Relaxed crystal structures

RbH3C4O4Cl4 (P-1), relaxed in HSE06+D3:
{"group": "P-1", "cell": {"a": 6.339, "b": 7.285, "c": 11.419, "alpha": 85.61, "beta": 75.4, "gamma": 82.53}, "sites": [["Rb", "2i", 0.2261, 0.234, 0.4608], ["H", "2i", 0.1585, 0.0569, 0.8307], ["H", "2i", 0.2871, 0.683, 0.5699], ["H", "2i", 0.2861, 0.8715, 0.2086], ["C", "2i", 0.1843, 0.8585, 0.6973], ["C", "2i", 0.1944, 0.908, 0.8227], ["C", "2i", 0.3284, 0.733, 0.244], ["C", "2i", 0.3567, 0.7452, 0.373], ["O", "2i", 0.0552, 0.9525, 0.6482], ["O", "2i", 0.2617, 0.6364, 0.4552], ["O", "2i", 0.3094, 0.7124, 0.6548], ["O", "2i", 0.4706, 0.8634, 0.3856], ["Cl", "2i", 0.0227, 0.1963, 0.0753], ["Cl", "2i", 0.1181, 0.6001, 0.2365], ["Cl", "2i", 0.4452, 0.8379, 0.8601], ["Cl", "2i", 0.4176, 0.3549, 0.8497]]}

H6Si2C2O3 (P321), relaxed in HSE06+D3:
{"group": "P321", "cell": {"a": 4.97, "c": 7.622}, "sites": [["Si", "2d", "1/3", "2/3", 0.0744], ["C", "2d", "1/3", "2/3", 0.3162], ["O", "3e", 0.401, 0, 0], ["H", "6g", 0.5599, 0.8401, 0.3668]]}

KH11C6O2 (P-1), relaxed in HSE06+D3:
{"group": "P-1", "cell": {"a": 3.971, "b": 5.705, "c": 17.66, "alpha": 90.11, "beta": 73.02, "gamma": 91.15}, "sites": [["K", "2i", 0.1937, 0.253, 0.0608], ["O", "2i", 0.6533, 0.5523, 0.0941], ["O", "2i", 0.6429, 0.9406, 0.0901], ["C", "2i", 0.6515, 0.7507, 0.125], ["C", "2i", 0.6551, 0.7575, 0.211], ["C", "2i", 0.7553, -0.0075, 0.2392], ["C", "2i", 0.7158, 0.0026, 0.3272], ["C", "2i", 0.8074, 0.2443, 0.3528], ["C", "2i", 0.7905, 0.2596, 0.4395], ["H", "2i", 0.8285, 0.62, 0.2193], ["H", "2i", 0.3904, 0.7028, 0.2467], ["H", "2i", 0.0296, 0.0351, 0.207], ["H", "2i", 0.5973, 0.1287, 0.2236], ["H", "2i", 0.8837, 0.8721, 0.3427], ["H", "2i", 0.4458, 0.9533, 0.3609], ["H", "2i", 0.0717, 0.296, 0.3162], ["H", "2i", 0.6296, 0.3718, 0.3398], ["H", "2i", 0.9709, 0.1374, 0.4539], ["H", "2i", 0.5267, 0.2174, 0.4777], ["H", "2i", 0.8612, 0.4351, 0.4548]]}

Li2CO3·H2O (C2/c), relaxed in HSE06+D3:
{"group": "C2/c", "cell": {"a": 8.513, "b": 4.763, "c": 15.903, "beta": 94.23}, "sites": [["Li", "8f", 0.1038, 0.5608, 0.1216], ["Li", "8f", 0.7485, 0.553, 0.056], ["C", "8f", 0.9234, 0.0729, 0.0904], ["O", "8f", 0.92, 0.338, 0.1048], ["O", "8f", 0.0523, 0.9403, 0.0967], ["O", "8f", 0.7924, 0.9471, 0.0685], ["O", "8f", 0.1742, 0.5311, 0.2425], ["H", "8f", 0.1232, 0.4716, 0.2923], ["H", "8f", 0.2222, 0.7135, 0.2565]]}

Sr2(CO3)(OH)2 (Cmcm), relaxed in HSE06+D3:
{"group": "Cmcm", "cell": {"a": 3.931, "b": 7.174, "c": 18.517}, "sites": [["Sr", "8f", 0, 0.0078, 0.1246], ["O", "8f", 0, 0.6784, 0.0667], ["H", "8f", 0, 0.6803, 0.015], ["O", "8f", 0, 0.3555, 0.1887], ["C", "4c", 0, 0.2714, 0.25], ["O", "4c", 0, 0.0951, 0.25]]}

Li3(CO3)(OH) (P21/c), relaxed in HSE06+D3:
{"group": "P2_1/c", "cell": {"a": 10.428, "b": 4.981, "c": 6.101, "beta": 99.19}, "sites": [["Li", "4e", 0.0354, 0.3102, 0.1492], ["Li", "4e", 0.3152, 0.3245, 0.1403], ["Li", "4e", 0.3986, 0.8647, 0.9532], ["C", "4e", 0.1819, 0.8277, 0.1503], ["O", "4e", 0.1751, 0.0807, 0.1431], ["O", "4e", 0.2924, 0.7099, 0.1582], ["O", "4e", 0.0785, 0.6861, 0.1485], ["O", "4e", 0.427, 0.2362, 0.9328], ["H", "4e", 0.4481, 0.3999, 0.8646]]}

Li3(CO3)(OH) (P-1), relaxed in HSE06+D3:
{"group": "P-1", "cell": {"a": 4.921, "b": 3.181, "c": 9.979, "alpha": 93.71, "beta": 87.74, "gamma": 99.1}, "sites": [["Li", "2i", 0.7657, 0.8958, 0.0708], ["Li", "2i", 0.1797, 0.9637, 0.4185], ["Li", "2i", 0.863, 0.3823, 0.2936], ["C", "2i", 0.335, 0.3347, 0.1901], ["O", "2i", 0.2821, 0.4699, 0.3112], ["O", "2i", 0.5857, 0.363, 0.1465], ["O", "2i", 0.1381, 0.1704, 0.1161], ["O", "2i", 0.7964, 0.8993, 0.3971], ["H", "2i", 0.6112, 0.7576, 0.3825]]}

Li2CO3·H2O (P21/c), relaxed in HSE06+D3:
{"group": "P2_1/c", "cell": {"a": 9.62, "b": 4.98, "c": 6.246, "beta": 89.22}, "sites": [["Li", "4e", 0.0303, 0.3219, 0.145], ["Li", "4e", 0.3235, 0.3584, 0.0443], ["C", "4e", 0.1938, 0.8456, 0.0846], ["O", "4e", 0.1829, 0.0973, 0.1077], ["O", "4e", 0.3092, 0.7403, 0.0236], ["O", "4e", 0.0873, 0.6933, 0.1203], ["O", "4e", 0.4262, 0.1578, 0.8217], ["H", "4e", 0.5258, 0.1717, 0.8451], ["H", "4e", 0.3945, -0.0139, 0.8849]]}

Li2Ca(CO3)2·2H2O (P21/c), relaxed in r2SCAN+rVV10:
{"group": "P2_1/c", "cell": {"a": 10.177, "b": 4.825, "c": 6.358, "beta": 89.24}, "sites": [["Ca", "2c", 0, 0.5, 0], ["Li", "4e", 0.339, 0.4317, 0.049], ["C", "4e", 0.1993, 0.9586, 0.1018], ["O", "4e", 0.1859, 0.2135, 0.0535], ["O", "4e", 0.307, 0.8272, 0.0548], ["O", "4e", 0.1057, 0.8288, 0.1981], ["O", "4e", 0.4284, 0.183, 0.8181], ["H", "4e", 0.5227, 0.1504, 0.8286], ["H", "4e", 0.3854, 0.0301, 0.9037]]}

Li2Mg(CO3)2·2H2O (P21/c), relaxed in r2SCAN+rVV10:
{"group": "P2_1/c", "cell": {"a": 9.991, "b": 4.641, "c": 5.939, "beta": 89.95}, "sites": [["Mg", "2c", 0, 0.5, 0], ["Li", "4e", 0.33, 0.4448, 0.0351], ["C", "4e", 0.1804, 0.9751, 0.0993], ["O", "4e", 0.1679, 0.24, 0.0464], ["O", "4e", 0.2925, 0.8433, 0.0597], ["O", "4e", 0.0845, 0.8356, 0.1953], ["O", "4e", 0.4247, 0.1813, 0.812], ["H", "4e", 0.5192, 0.1345, 0.8217], ["H", "4e", 0.3759, 0.0303, 0.9078]]}

Li2Mg(CO3)2·2H2O (P21/c), relaxed in r2SCAN+rVV10:
{"group": "P2_1/c", "cell": {"a": 11.481, "b": 4.704, "c": 5.668, "beta": 74.53}, "sites": [["Mg", "2c", 0, 0.5, 0], ["Li", "4e", 0.2801, 0.5347, 0.0271], ["C", "4e", 0.1628, 0.0101, 0.0031], ["O", "4e", 0.1529, 0.2797, -0.0066], ["O", "4e", 0.2611, 0.8887, 0.8784], ["O", "4e", 0.0772, 0.8577, 0.1377], ["O", "4e", 0.4228, 0.2852, 0.8891], ["H", "4e", 0.4639, 0.3276, 0.7201], ["H", "4e", 0.3692, 0.124, 0.8738]]}

Li2CO3·H2O (P21/c), relaxed in r2SCAN+rVV10:
{"group": "P2_1/c", "cell": {"a": 9.64, "b": 5.023, "c": 6.168, "beta": 89.51}, "sites": [["Li", "4e", 0.0315, 0.3227, 0.1473], ["Li", "4e", 0.3232, 0.3587, 0.0344], ["C", "4e", 0.1943, 0.8449, 0.0807], ["O", "4e", 0.1832, 0.0959, 0.1053], ["O", "4e", 0.3095, 0.7405, 0.0159], ["O", "4e", 0.0883, 0.6917, 0.1191], ["O", "4e", 0.4277, 0.1549, 0.8145], ["H", "4e", 0.5272, 0.1692, 0.8413], ["H", "4e", 0.3956, 0.9841, 0.8795]]}

Li2Ca5(CO3)6·2H2O (P21/c), relaxed in HSE06+D3:
{"group": "P2_1/c", "cell": {"a": 25.596, "b": 4.918, "c": 6.33, "beta": 92.93}, "sites": [["Ca", "2c", 0, 0.5, 0], ["Ca", "4e", 0.1514, 0.4994, 0.225], ["Ca", "4e", 0.3032, 0.4882, 0.447], ["Li", "4e", 0.4363, 0.4324, 0.5341], ["C", "4e", 0.0757, 0.0019, 0.1121], ["C", "4e", 0.2267, -0.0066, 0.3347], ["C", "4e", 0.3811, 0.9567, 0.568], ["O", "4e", 0.0757, 0.2617, 0.112], ["O", "4e", 0.0369, 0.8727, 0.1825], ["O", "4e", 0.1144, 0.8721, 0.0418], ["O", "4e", 0.2278, 0.7338, 0.3373], ["O", "4e", 0.2649, 0.1264, 0.2624], ["O", "4e", 0.1876, 0.1204, 0.4042], ["O", "4e", 0.3771, 0.2091, 0.527], ["O", "4e", 0.4232, 0.8256, 0.5301], ["O", "4e", 0.3431, 0.8314, 0.6485], ["O", "4e", 0.4722, 0.1814, 0.312], ["H", "4e", 0.5096, 0.1522, 0.3351], ["H", "4e", 0.4551, 0.0326, 0.3919]]}

Li2Ca5(CO3)6·2H2O (P21/c), relaxed in HSE06+D3:
{"group": "P2_1/c", "cell": {"a": 26.999, "b": 4.922, "c": 6.195, "beta": 85.73}, "sites": [["Ca", "2c", 0, 0.5, 0], ["Ca", "4e", 0.1453, 0.4995, 0.1407], ["Ca", "4e", 0.2909, 0.5011, 0.28], ["Li", "4e", 0.4093, 0.5478, 0.4428], ["C", "4e", 0.0726, 0.004, 0.0703], ["C", "4e", 0.2181, 0.9948, 0.2118], ["C", "4e", 0.3653, 0.011, 0.3659], ["O", "4e", 0.0726, 0.2635, 0.0701], ["O", "4e", 0.0355, 0.8747, 0.1597], ["O", "4e", 0.1097, 0.8746, 0.981], ["O", "4e", 0.2178, 0.7351, 0.2118], ["O", "4e", 0.2555, 0.1226, 0.1237], ["O", "4e", 0.181, 0.125, 0.3003], ["O", "4e", 0.3607, 0.2677, 0.3768], ["O", "4e", 0.4048, 0.9002, 0.2764], ["O", "4e", 0.3302, 0.8578, 0.4483], ["O", "4e", 0.4673, 0.3077, 0.3502], ["H", "4e", 0.486, 0.3656, 0.2204], ["H", "4e", 0.4471, 0.1541, 0.3048]]}

Li2Ca5(CO3)6·2H2O (Pc), relaxed in HSE06+D3:
{"group": "Pc", "cell": {"a": 26.14, "b": 4.91, "c": 6.325, "beta": 92.44}, "sites": [["Ca", "2a", 0, 0.7173, 0], ["Ca", "2a", 0.1492, 0.7472, 0.2095], ["Ca", "2a", 0.8436, 0.7301, 0.9955], ["Ca", "2a", 0.2982, 0.7479, 0.4284], ["Ca", "2a", 0.6971, 0.2791, 0.6899], ["Li", "2a", 0.4139, 0.6985, 0.6584], ["Li", "2a", 0.5565, 0.9321, 0.1321], ["C", "2a", 0.0773, 0.2299, 0.1085], ["C", "2a", 0.9228, 1.2015, 0.8735], ["C", "2a", 0.2246, 1.2525, 0.3225], ["C", "2a", 0.7719, -0.2245, 0.5793], ["C", "2a", 0.3755, 0.2442, 0.56], ["C", "2a", 0.6192, 1.2159, 0.3069], ["O", "2a", 0.042, 0.3675, 0.191], ["O", "2a", 0.9211, 0.9558, 0.9388], ["O", "2a", 0.0738, 0.9706, 0.0953], ["O", "2a", 0.9666, 0.3077, 0.8394], ["O", "2a", 0.1167, 1.3508, 0.0401], ["O", "2a", 0.8819, 0.3401, 0.8386], ["O", "2a", 0.2238, 0.513, 0.3202], ["O", "2a", 0.7691, 0.5144, 0.5686], ["O", "2a", 0.2635, 0.1276, 0.2535], ["O", "2a", 0.7359, 0.9199, 0.4973], ["O", "2a", 0.1873, 0.1193, 0.3944], ["O", "2a", 0.8112, 0.887, 0.6702], ["O", "2a", 0.3423, 0.4113, 0.6309], ["O", "2a", 0.6515, 0.3948, 0.374], ["O", "2a", 0.4768, 0.889, 0.5629], ["O", "2a", 0.5717, 0.2273, 0.3552], ["O", "2a", 0.3676, 0.9896, 0.5696], ["O", "2a", 0.6318, 0.0197, 0.191], ["O", "2a", 0.4165, 0.3411, 0.4846], ["O", "2a", 0.5194, 0.6344, 0.2558], ["H", "2a", 0.4583, 0.051, 0.512], ["H", "2a", 0.4898, 0.7983, 0.4368], ["H", "2a", 0.4953, 0.4351, 0.6506], ["H", "2a", 0.5418, 0.4741, 0.3015]]}

Li2Ca5(CO3)6·2H2O (Pc), relaxed in HSE06+D3:
{"group": "Pc", "cell": {"a": 26.307, "b": 4.947, "c": 6.209, "beta": 94.75}, "sites": [["Ca", "2a", 0, 0.2499, 0], ["Ca", "2a", 0.1484, 0.2476, 0.2394], ["Ca", "2a", 0.8515, 0.2497, 0.7614], ["Ca", "2a", 0.298, 0.2434, 0.4715], ["Ca", "2a", 0.7027, 0.2446, 0.5225], ["Li", "2a", 0.4115, 0.2994, 0.7245], ["Li", "2a", 0.5828, 0.1839, 0.2767], ["C", "2a", 0.0744, 0.7516, 0.1194], ["C", "2a", 0.926, 0.747, 0.881], ["C", "2a", 0.223, 0.7401, 0.3589], ["C", "2a", 0.7773, 0.7517, 0.6414], ["C", "2a", 0.3742, 0.7485, 0.6272], ["C", "2a", 0.6264, 0.7285, 0.3858], ["O", "2a", 0.0744, 0.01, 0.1181], ["O", "2a", 0.9259, 0.4887, 0.8805], ["O", "2a", 0.0366, 0.6228, 0.1851], ["O", "2a", 0.9641, 0.8753, 0.8163], ["O", "2a", 0.1125, 0.6228, 0.0549], ["O", "2a", 0.8882, 0.8765, 0.9462], ["O", "2a", 0.223, 0.4817, 0.3612], ["O", "2a", 0.7775, 0.0103, 0.6426], ["O", "2a", 0.2613, 0.8671, 0.2949], ["O", "2a", 0.7391, 0.6237, 0.7042], ["O", "2a", 0.1849, 0.8704, 0.4215], ["O", "2a", 0.8154, 0.6231, 0.577], ["O", "2a", 0.3645, -0.0014, 0.6471], ["O", "2a", 0.6318, 0.4738, 0.3768], ["O", "2a", 0.4154, 0.6633, 0.5555], ["O", "2a", 0.5855, 0.8346, 0.4475], ["O", "2a", 0.3418, 0.5732, 0.6869], ["O", "2a", 0.6619, 0.8857, 0.3284], ["O", "2a", 0.4726, 0.117, 0.6412], ["O", "2a", 0.5241, 0.4061, 0.3473], ["H", "2a", 0.457, 0.9485, 0.5871], ["H", "2a", 0.5414, 0.578, 0.3876], ["H", "2a", 0.492, 0.1889, 0.5276], ["H", "2a", 0.4978, 0.4501, 0.2362]]}
